Relaxed structures: P-31c Ti3O(0001) on P63/mmc Ti3AlC2(0001)

1 cell of Ti3O(0001) on 3 of Ti3AlC2(0001), with [11-20] along [1-100]; the film is strained by +3.6% and +3.6% in the plane and −2.0% along its normal. The learned potential PET-MAD placed the film on the substrate, for up to three pairs of terminations. DFT then relaxed up to 6 Å on each side of the interface, with the rest of the substrate held and the rest of the film rigid, and the same atoms of each slab alone.

The interface (6 Al, 12 C, 6 O and 36 Ti atoms), relaxed in r2SCAN+rVV10:
60
Lattice="0 5.3121 0 -4.6004 -2.6561 0 0 0 44.8" pbc="T T F"
Al -3.063 -0.002 6.83
Al -4.597 2.655 6.83
Al -1.53 2.655 6.83
Ti -1.535 -0.886 9.07
Ti -3.068 1.77 9.07
Ti -0.001 1.77 9.07
C -1.534 0.884 10.158
C -3.068 3.54 10.158
C -0.001 3.54 10.158
Ti -3.069 0 11.438
Ti -0.002 0 11.438
Ti -1.535 2.656 11.438
C -1.534 -0.885 12.727
C -3.067 1.771 12.727
C 0 1.771 12.727
Ti -3.067 -1.771 13.806
Ti -1.534 0.885 13.806
Ti 0 3.541 13.806
Al -3.067 0 16.086
Al 0 0 16.086
Al -1.534 2.656 16.086
Ti -3.067 -1.771 18.366
Ti -1.534 0.885 18.366
Ti 0 3.541 18.366
C -1.536 -0.885 19.438
C -3.069 1.773 19.437
C -0.003 1.772 19.439
Ti -3.07 0.001 20.745
Ti -0.003 0.001 20.745
Ti -1.535 2.656 20.714
C -3.073 -1.768 22.009
C -4.598 0.889 22.01
C -1.536 0.881 22.01
Ti -3.016 1.804 23.102
Ti -0.057 1.803 23.101
Ti -1.537 4.366 23.102
O -1.534 2.656 24.41
Ti -1.536 0.927 25.616
Ti -3.038 3.52 25.615
Ti -0.04 3.526 25.617
Ti -4.553 -0.913 27.806
Ti -1.537 -0.826 27.807
Ti -3.121 1.742 27.809
O -3.07 0.001 29.025
O -0.003 0.001 29.028
Ti -3.113 -1.749 30.233
Ti -1.531 0.836 30.236
Ti -4.563 0.914 30.234
Ti -1.578 -0.911 32.435
Ti -3.026 1.751 32.432
Ti -0.005 1.823 32.433
O -1.538 2.658 33.643
O -3.07 0.004 33.65
Ti -3.032 -1.748 34.848
Ti -4.599 0.841 34.849
Ti -1.575 0.907 34.846
Ti -4.521 -0.838 37.025
Ti -1.626 -0.826 37.023
Ti -3.075 1.679 37.03
O -3.077 0.004 38.001

The strained slab of P-31c Ti3O(0001) alone (6 O and 18 Ti atoms), relaxed in r2SCAN+rVV10:
24
Lattice="0 5.3121 0 -4.6004 -2.6561 0 0 0 26.88" pbc="T T F"
O -1.538 2.655 6.792
Ti -1.534 0.968 7.735
Ti -2.998 3.493 7.734
Ti -0.077 3.497 7.734
Ti -4.56 -0.913 9.904
Ti -1.538 -0.84 9.905
Ti -3.113 1.743 9.906
O -3.072 -0.003 11.128
O -0.005 -0.003 11.13
Ti -3.115 -1.753 12.338
Ti -1.533 0.831 12.341
Ti -4.565 0.91 12.339
Ti -3.027 1.747 14.537
Ti -0.007 1.819 14.538
Ti -1.58 4.397 14.54
O -1.54 2.654 15.748
O -3.071 0 15.755
Ti -3.034 -1.752 16.953
Ti -1.577 0.903 16.951
Ti 0 3.493 16.954
Ti -4.523 -0.842 19.13
Ti -1.627 -0.83 19.128
Ti -3.077 1.675 19.135
O -3.079 -0.001 20.106

The interface (6 Al, 12 C, 6 O and 36 Ti atoms), relaxed in r2SCAN+rVV10:
60
Lattice="0 5.3121 0 -4.6004 -2.6561 0 0 0 44.8" pbc="T T F"
Al -3.063 -0.002 6.85
Al -4.597 2.655 6.85
Al -1.53 2.655 6.85
Ti -1.535 -0.886 9.09
Ti -3.068 1.77 9.09
Ti -0.001 1.77 9.09
C -1.534 0.884 10.178
C -3.068 3.54 10.178
C -0.001 3.54 10.178
Ti -3.069 0 11.458
Ti -0.002 0 11.458
Ti -1.535 2.656 11.458
C -1.534 -0.885 12.747
C -3.067 1.771 12.747
C 0 1.771 12.747
Ti -3.067 -1.771 13.825
Ti -1.534 0.885 13.825
Ti 0 3.541 13.825
Al -3.067 0 16.106
Al 0 0 16.106
Al -1.534 2.656 16.106
Ti -3.067 -1.771 18.387
Ti -1.534 0.885 18.387
Ti 0 3.541 18.387
C -1.536 -0.884 19.459
C -3.07 1.772 19.459
C -0.003 1.772 19.459
Ti -3.069 0.001 20.747
Ti -0.002 0.001 20.749
Ti -1.535 2.657 20.749
C -3.069 -1.771 22.038
C -1.534 0.886 22.038
C -0.003 3.543 22.037
Ti -1.54 -0.883 23.11
Ti -3.071 1.769 23.106
Ti -0.001 1.775 23.107
Ti -4.576 0.872 25.564
Ti -1.54 0.895 25.565
Ti -3.071 3.533 25.565
Ti -0.028 1.747 27.767
Ti -3.062 1.806 27.768
Ti -1.488 4.399 27.757
O -4.597 2.652 28.983
O -1.528 2.651 28.986
Ti -1.488 0.905 30.191
Ti -3.059 3.486 30.191
Ti -0.043 3.563 30.192
Ti -4.551 -0.913 32.4
Ti -1.53 -0.841 32.401
Ti -3.103 1.737 32.403
O -3.064 -0.007 33.616
O -4.594 2.651 33.617
Ti -3.098 -1.754 34.808
Ti -1.529 0.831 34.809
Ti -4.557 0.898 34.811
Ti -0.106 1.707 37.057
Ti -3.063 1.891 37.056
Ti -1.421 4.364 37.057
O -4.594 2.651 37.968
O -1.53 2.654 37.966

The strained slab of P-31c Ti3O(0001) alone (6 O and 18 Ti atoms), relaxed in r2SCAN+rVV10:
24
Lattice="0 5.3121 0 -4.6004 -2.6561 0 0 0 25.6" pbc="T T F"
Ti -3.062 -1.767 6.603
Ti -4.585 0.868 6.609
Ti -1.537 0.877 6.601
Ti -0.042 1.735 8.749
Ti -3.06 1.82 8.747
Ti -1.476 4.389 8.746
O -4.592 2.647 9.985
O -1.525 2.647 9.986
Ti -1.485 0.903 11.193
Ti -3.057 3.483 11.193
Ti -0.035 3.556 11.193
Ti -4.547 -0.917 13.396
Ti -1.527 -0.845 13.397
Ti -3.1 1.733 13.399
O -3.06 -0.011 14.613
O -4.591 2.647 14.614
Ti -3.095 -1.758 15.805
Ti -1.525 0.826 15.805
Ti -4.554 0.893 15.807
Ti -0.103 1.703 18.054
Ti -3.059 1.887 18.052
Ti -1.417 4.36 18.053
O -4.591 2.646 18.965
O -1.527 2.65 18.963

The interface (6 Al, 12 C, 6 O and 36 Ti atoms), relaxed in r2SCAN+rVV10:
60
Lattice="0 5.3121 0 -4.6004 -2.6561 0 0 0 43.2" pbc="T T F"
Al -3.063 -0.002 6.529
Al -4.597 2.655 6.529
Al -1.53 2.655 6.529
Ti -1.535 -0.886 8.768
Ti -3.068 1.77 8.768
Ti -0.001 1.77 8.768
C -1.534 0.884 9.856
C -3.068 3.54 9.856
C -0.001 3.54 9.856
Ti -3.069 0 11.136
Ti -0.002 0 11.136
Ti -1.535 2.656 11.136
C -1.534 -0.885 12.425
C -3.067 1.771 12.425
C 0 1.771 12.425
Ti -3.067 -1.771 13.504
Ti -1.534 0.885 13.504
Ti 0 3.541 13.504
Al -3.067 0 15.784
Al 0 0 15.784
Al -1.534 2.656 15.784
Ti -3.067 -1.771 18.065
Ti -1.534 0.885 18.065
Ti 0 3.541 18.065
C -1.538 -0.885 19.135
C -3.069 1.772 19.136
C -0.003 1.774 19.135
Ti -3.069 0.002 20.426
Ti -1.537 2.657 20.425
Ti -0.003 0.001 20.458
C -3.073 -1.773 21.704
C -1.533 0.886 21.703
C -0.003 3.548 21.704
Ti -1.59 -0.914 22.798
Ti -3.02 1.742 22.8
Ti -0.003 1.833 22.799
O -3.067 0.001 24.138
O -1.535 2.657 24.137
Ti -3.03 -1.741 25.332
Ti -1.577 0.908 25.332
Ti -0.001 3.495 25.333
Ti -0.046 1.742 27.524
Ti -3.07 1.824 27.525
Ti -1.487 4.402 27.523
O -0.002 0.001 28.738
O -1.535 2.655 28.738
Ti -0.041 3.567 29.949
Ti -1.497 0.905 29.952
Ti -3.07 3.494 29.951
Ti -1.581 -0.907 32.141
Ti -3.026 1.747 32.141
Ti -0.001 1.828 32.14
O -3.069 0.004 33.356
O -1.539 2.66 33.357
Ti -3.017 -1.738 34.563
Ti -1.584 0.917 34.562
Ti -0.002 3.481 34.564
Ti -4.599 -0.884 36.71
Ti -1.526 -0.87 36.706
Ti -3.074 1.787 36.707

The strained slab of P-31c Ti3O(0001) alone (6 O and 18 Ti atoms), relaxed in r2SCAN+rVV10:
24
Lattice="0 5.3121 0 -4.6004 -2.6561 0 0 0 25.6" pbc="T T F"
O -3.068 0.003 6.639
O -1.535 2.659 6.647
Ti -2.949 -1.696 7.541
Ti -1.656 0.957 7.542
Ti -0.001 3.403 7.54
Ti -3.068 1.818 9.777
Ti -0.037 1.751 9.779
Ti -1.498 4.409 9.778
O 0 0.003 10.994
O -1.533 2.658 10.994
Ti -1.494 0.907 12.204
Ti -3.068 3.496 12.203
Ti -0.038 3.568 12.201
Ti -1.579 -0.905 14.393
Ti -4.599 -0.827 14.391
Ti -3.024 1.749 14.393
O -3.067 0.006 15.608
O -1.537 2.662 15.609
Ti -3.015 -1.736 16.815
Ti -1.582 0.919 16.814
Ti 0 3.483 16.815
Ti -4.597 -0.883 18.962
Ti -1.523 -0.868 18.958
Ti -3.071 1.789 18.959
